Relaxed structures from a DFT study of a stack of pseudomorphic GaP on Si(001)

They can include metastable forms and reference structures, such as a clean host or a free molecule. Learned potentials proposed many of the starting structures, and made any amorphous part.

A periodic cell (Ga48P48Si96), relaxed in r2SCAN:
192
Lattice="10.8887 0 0 0 10.8887 0 0 0 32.6618" pbc="T T T"
Ga 0 0 0.737
Ga 5.445 0 0.736
Si 2.722 2.722 0.688
Si 8.167 2.722 0.688
Ga 0 5.444 0.736
Ga 5.444 5.444 0.737
Si 2.722 8.167 0.688
Si 8.167 8.166 0.688
Si 1.384 1.384 2.056
Si 6.828 1.384 2.056
Si 4.06 4.06 2.056
Si 9.505 4.061 2.056
Si 1.384 6.828 2.056
Si 6.828 6.828 2.056
Si 4.061 9.505 2.056
Si 9.505 9.505 2.056
Si 2.722 0 3.408
Si 8.167 0 3.409
Si 0 2.723 3.409
Si 5.444 2.722 3.408
Si 2.722 5.445 3.409
Si 8.167 5.444 3.409
Si 0 8.167 3.408
Si 5.445 8.167 3.409
Si 4.098 1.347 4.772
Si 9.543 1.347 4.772
Si 1.346 4.099 4.772
Si 6.79 4.098 4.772
Si 4.098 6.791 4.772
Si 9.543 6.791 4.772
Si 1.346 9.543 4.772
Si 6.79 9.543 4.772
Si 0 0 6.15
Si 5.444 0.001 6.15
Si 2.722 2.723 6.11
Si 8.167 2.723 6.11
Si 0 5.445 6.15
Si 5.444 5.445 6.15
Si 2.722 8.167 6.11
Si 8.167 8.167 6.11
Si 1.369 1.37 7.492
Si 6.813 1.37 7.493
Si 4.075 4.076 7.493
Si 9.52 4.076 7.493
Si 1.369 6.814 7.493
Si 6.813 6.814 7.492
Si 4.075 9.521 7.492
Si 9.52 9.521 7.493
Si 2.722 0.001 8.851
Si 8.166 0.001 8.851
Si 0 2.723 8.851
Si 5.444 2.723 8.851
Si 2.722 5.445 8.851
Si 8.166 5.445 8.851
Si 0 8.167 8.851
Si 5.444 8.167 8.851
Si 4.09 1.354 10.214
Si 9.535 1.354 10.214
Si 1.353 4.092 10.214
Si 6.797 4.092 10.214
Si 4.091 6.799 10.214
Si 9.535 6.799 10.214
Si 1.353 9.537 10.214
Si 6.797 9.536 10.214
Si -0.001 0.001 11.594
Si 5.444 0.001 11.594
Si 2.722 2.723 11.552
Si 8.166 2.723 11.552
Si -0.001 5.445 11.594
Si 5.444 5.445 11.594
Si 2.722 8.168 11.552
Si 8.166 8.167 11.552
Si 1.377 1.378 12.935
Si 6.821 1.379 12.934
Si 4.066 4.068 12.934
Si 9.511 4.068 12.935
Si 1.377 6.823 12.934
Si 6.821 6.823 12.935
Si 4.066 9.513 12.935
Si 9.51 9.512 12.934
Si 2.721 0.001 14.294
Si 8.166 0.001 14.293
Si -0.001 2.723 14.294
Si 5.443 2.723 14.293
Si 2.721 5.445 14.293
Si 8.166 5.445 14.294
Si -0.001 8.168 14.293
Si 5.443 8.168 14.294
Si 4.103 1.342 15.652
Si 9.547 1.342 15.652
Si 1.341 4.104 15.652
Si 6.785 4.104 15.652
Si 4.102 6.786 15.652
Si 9.547 6.787 15.652
Si 1.34 9.548 15.652
Si 6.785 9.549 15.652
Si -0.001 0.001 17.014
Si 5.444 0.001 17.014
Ga 2.722 2.723 16.974
Ga 8.165 2.723 16.974
Si -0.001 5.445 17.014
Si 5.443 5.445 17.014
Ga 2.721 8.167 16.974
Ga 8.166 8.168 16.974
P 1.326 1.328 18.359
P 6.771 1.328 18.359
P 4.117 4.118 18.359
P 9.561 4.118 18.359
P 1.326 6.772 18.359
P 6.77 6.772 18.359
P 4.116 9.562 18.359
P 9.561 9.563 18.359
Ga 2.721 0.001 19.727
Ga 8.166 0.001 19.727
Ga 5.443 2.723 19.728
Ga 10.888 2.723 19.727
Ga 2.721 5.445 19.728
Ga 8.165 5.445 19.727
Ga -0.001 8.167 19.728
Ga 5.443 8.167 19.727
P 4.068 1.376 21.092
P 9.512 1.376 21.092
P 1.375 4.069 21.092
P 6.819 4.069 21.092
P 4.068 6.82 21.092
P 9.512 6.82 21.092
P 1.375 9.514 21.092
P 6.819 9.514 21.092
Ga -0.001 0 22.438
Ga 5.444 0 22.438
Ga -0.001 5.445 22.438
Ga 5.444 5.445 22.438
Ga 2.721 2.722 22.476
Ga 8.166 2.722 22.476
Ga 2.722 8.167 22.476
Ga 8.166 8.167 22.476
P 1.354 1.354 23.821
P 6.798 1.355 23.821
P 4.09 4.09 23.821
P 9.534 4.09 23.821
P 1.354 6.799 23.821
P 6.798 6.799 23.821
P 4.09 9.535 23.821
P 9.534 9.535 23.821
Ga 2.722 0 25.186
Ga 8.166 0 25.186
Ga -0.001 2.722 25.186
Ga 5.444 2.722 25.186
Ga 2.722 5.444 25.186
Ga 8.166 5.444 25.186
Ga -0.001 8.167 25.186
Ga 5.444 8.167 25.186
P 4.076 1.368 26.55
P 9.52 1.368 26.55
P 1.368 4.076 26.55
P 6.812 4.076 26.55
P 4.076 6.812 26.55
P 9.52 6.812 26.55
P 1.368 9.521 26.55
P 6.812 9.521 26.55
Ga 0 0 27.895
Ga 5.444 0 27.895
Ga 2.722 2.722 27.936
Ga 8.166 2.722 27.936
Ga 0 5.444 27.896
Ga 5.444 5.444 27.895
Ga 2.722 8.166 27.936
Ga 8.166 8.166 27.936
P 1.345 1.345 29.28
P 6.79 1.345 29.28
P 4.099 4.099 29.28
P 9.543 4.098 29.28
P 1.345 6.79 29.28
P 6.79 6.79 29.28
P 4.099 9.543 29.28
P 9.543 9.543 29.28
Ga 2.722 0 30.645
Ga 8.166 0 30.645
Ga 0 2.722 30.645
Ga 5.444 2.722 30.646
Ga 2.722 5.444 30.645
Ga 8.167 5.444 30.645
Ga 0 8.166 30.645
Ga 5.444 8.166 30.645
P 4.051 1.393 32.013
P 9.495 1.393 32.013
P 1.394 4.051 32.013
P 6.838 4.051 32.013
P 4.051 6.838 32.013
P 9.495 6.838 32.013
P 1.394 9.495 32.013
P 6.838 9.495 32.013

A periodic cell (Ga48P48Si96), relaxed in HSE06:
192
Lattice="10.8887 0 0 0 10.8887 0 0 0 32.6618" pbc="T T T"
Si 2.722 2.722 0.707
Si 8.167 2.722 0.707
Si 2.722 8.167 0.707
Si 8.167 8.166 0.707
Ga 0 0 0.753
Ga 5.445 0 0.753
Ga 0 5.444 0.753
Ga 5.444 5.444 0.753
Si 1.386 1.386 2.076
Si 6.83 1.386 2.076
Si 4.058 4.058 2.076
Si 9.503 4.059 2.076
Si 1.386 6.831 2.076
Si 6.83 6.83 2.076
Si 4.058 9.503 2.076
Si 9.502 9.503 2.076
Si 2.722 0 3.425
Si 8.167 0 3.425
Si 0 2.723 3.425
Si 5.444 2.722 3.425
Si 2.722 5.445 3.425
Si 8.167 5.444 3.425
Si 0 8.167 3.425
Si 5.445 8.167 3.425
Si 4.099 1.346 4.784
Si 9.544 1.346 4.784
Si 1.345 4.1 4.784
Si 6.79 4.099 4.784
Si 4.099 6.79 4.784
Si 9.543 6.79 4.784
Si 1.345 9.544 4.784
Si 6.789 9.544 4.784
Si 2.722 2.723 6.116
Si 8.167 2.723 6.116
Si 2.722 8.167 6.116
Si 8.167 8.167 6.116
Si 0 0 6.159
Si 5.444 0.001 6.159
Si 0 5.445 6.159
Si 5.444 5.445 6.159
Si 1.369 1.37 7.497
Si 6.814 1.37 7.497
Si 4.074 4.076 7.497
Si 9.519 4.076 7.497
Si 1.369 6.815 7.497
Si 6.814 6.815 7.497
Si 4.074 9.52 7.497
Si 9.519 9.52 7.497
Si 2.722 0.001 8.851
Si 8.166 0.001 8.851
Si 0 2.723 8.851
Si 5.444 2.723 8.851
Si 2.722 5.445 8.851
Si 8.166 5.445 8.851
Si 0 8.167 8.851
Si 5.444 8.167 8.851
Si 4.091 1.354 10.21
Si 9.536 1.354 10.21
Si 1.352 4.093 10.21
Si 6.797 4.093 10.21
Si 4.091 6.798 10.21
Si 9.535 6.798 10.21
Si 1.352 9.537 10.21
Si 6.797 9.537 10.21
Si 2.722 2.723 11.542
Si 8.166 2.723 11.542
Si 2.722 8.168 11.542
Si 8.166 8.167 11.542
Si -0.001 0.001 11.587
Si 5.444 0.001 11.587
Si -0.001 5.445 11.587
Si 5.444 5.445 11.587
Si 1.377 1.379 12.923
Si 6.822 1.379 12.923
Si 4.065 4.067 12.923
Si 9.51 4.067 12.923
Si 1.377 6.824 12.923
Si 6.822 6.824 12.923
Si 4.066 9.512 12.923
Si 9.51 9.512 12.923
Si 2.721 0.001 14.278
Si 8.166 0.001 14.277
Si -0.001 2.723 14.278
Si 5.443 2.723 14.277
Si 2.721 5.445 14.277
Si 8.166 5.445 14.278
Si -0.001 8.168 14.277
Si 5.443 8.168 14.278
Si 4.105 1.34 15.632
Si 9.549 1.34 15.632
Si 1.338 4.106 15.632
Si 6.782 4.106 15.632
Si 4.104 6.784 15.632
Si 9.549 6.784 15.632
Si 1.338 9.551 15.632
Si 6.783 9.551 15.632
Si -0.001 0.001 16.995
Si 5.444 0.001 16.995
Ga 2.722 2.723 16.958
Ga 8.165 2.723 16.958
Si -0.001 5.445 16.995
Si 5.443 5.445 16.995
Ga 2.721 8.167 16.958
Ga 8.166 8.168 16.958
P 1.322 1.324 18.34
P 6.766 1.324 18.34
P 4.121 4.122 18.34
P 9.565 4.122 18.34
P 1.322 6.768 18.34
P 6.766 6.768 18.34
P 4.12 9.566 18.34
P 9.565 9.567 18.34
Ga 2.721 0.001 19.711
Ga 8.166 0.001 19.711
Ga 5.443 2.723 19.711
Ga 10.888 2.723 19.711
Ga 2.721 5.445 19.711
Ga 8.165 5.445 19.711
Ga -0.001 8.167 19.711
Ga 5.443 8.167 19.711
P 4.067 1.377 21.08
P 9.512 1.377 21.08
P 1.375 4.069 21.08
P 6.82 4.069 21.08
P 4.067 6.821 21.08
P 9.512 6.821 21.08
P 1.376 9.513 21.08
P 6.82 9.513 21.08
Ga -0.001 0 22.429
Ga 5.444 0 22.429
Ga -0.001 5.445 22.429
Ga 5.444 5.445 22.429
Ga 2.721 2.722 22.469
Ga 8.166 2.722 22.469
Ga 2.722 8.167 22.469
Ga 8.166 8.167 22.469
P 1.353 1.354 23.817
P 6.797 1.354 23.817
P 4.09 4.091 23.817
P 9.534 4.091 23.817
P 1.353 6.798 23.817
P 6.797 6.798 23.817
P 4.09 9.535 23.817
P 9.534 9.535 23.817
Ga 2.722 0 25.186
Ga 8.166 0 25.186
Ga -0.001 2.722 25.186
Ga 5.444 2.722 25.186
Ga 2.722 5.444 25.186
Ga 8.166 5.444 25.186
Ga -0.001 8.167 25.186
Ga 5.444 8.167 25.186
P 4.075 1.369 26.555
P 9.52 1.369 26.555
P 1.368 4.076 26.555
P 6.813 4.076 26.555
P 4.075 6.813 26.555
P 9.52 6.813 26.555
P 1.368 9.52 26.555
P 6.813 9.52 26.555
Ga 0 0 27.902
Ga 5.444 0 27.902
Ga 2.722 2.722 27.944
Ga 8.166 2.722 27.944
Ga 0 5.444 27.902
Ga 5.444 5.444 27.902
Ga 2.722 8.166 27.945
Ga 8.166 8.166 27.944
P 1.345 1.345 29.292
P 6.789 1.345 29.292
P 4.099 4.099 29.292
P 9.544 4.099 29.292
P 1.345 6.789 29.292
P 6.789 6.789 29.292
P 4.099 9.544 29.292
P 9.544 9.544 29.292
Ga 2.722 0 30.661
Ga 8.166 0 30.661
Ga 0 2.722 30.661
Ga 5.444 2.722 30.661
Ga 2.722 5.444 30.661
Ga 8.167 5.444 30.661
Ga 0 8.166 30.661
Ga 5.444 8.166 30.661
P 4.047 1.398 32.032
P 9.491 1.398 32.032
P 1.398 4.046 32.032
P 6.842 4.046 32.032
P 4.046 6.842 32.032
P 9.491 6.842 32.032
P 1.398 9.491 32.032
P 6.842 9.491 32.032
